Relaxed crystal structures

BiNi5Te3 (Fm-3m), relaxed in PBEsol:
{"group": "Fm-3m", "cell": {"a": 11.222}, "sites": [["Ni", "4a", 0, 0, 0], ["Ni", "4b", 0.5, 0.5, 0.5], ["Ni", "32f", 0.1191, 0.1191, 0.1191], ["Bi", "8c", 0.25, 0.25, 0.25], ["Te", "24e", 0.2652, 0, 0]]}

Ni4RhTe4 (Fm-3m), relaxed in PBEsol:
{"group": "Fm-3m", "cell": {"a": 11.279}, "sites": [["Rh", "4a", 0, 0, 0], ["Rh", "4b", 0.5, 0.5, 0.5], ["Ni", "32f", 0.1252, 0.1252, 0.1252], ["Te", "8c", 0.25, 0.25, 0.25], ["Te", "24e", 0.2617, 0, 0]]}

Ni4IrTe4 (Fm-3m), relaxed in PBEsol:
{"group": "Fm-3m", "cell": {"a": 11.311}, "sites": [["Ir", "4a", 0, 0, 0], ["Ir", "4b", 0.5, 0.5, 0.5], ["Ni", "32f", 0.1253, 0.1253, 0.1253], ["Te", "8c", 0.25, 0.25, 0.25], ["Te", "24e", 0.2622, 0, 0]]}
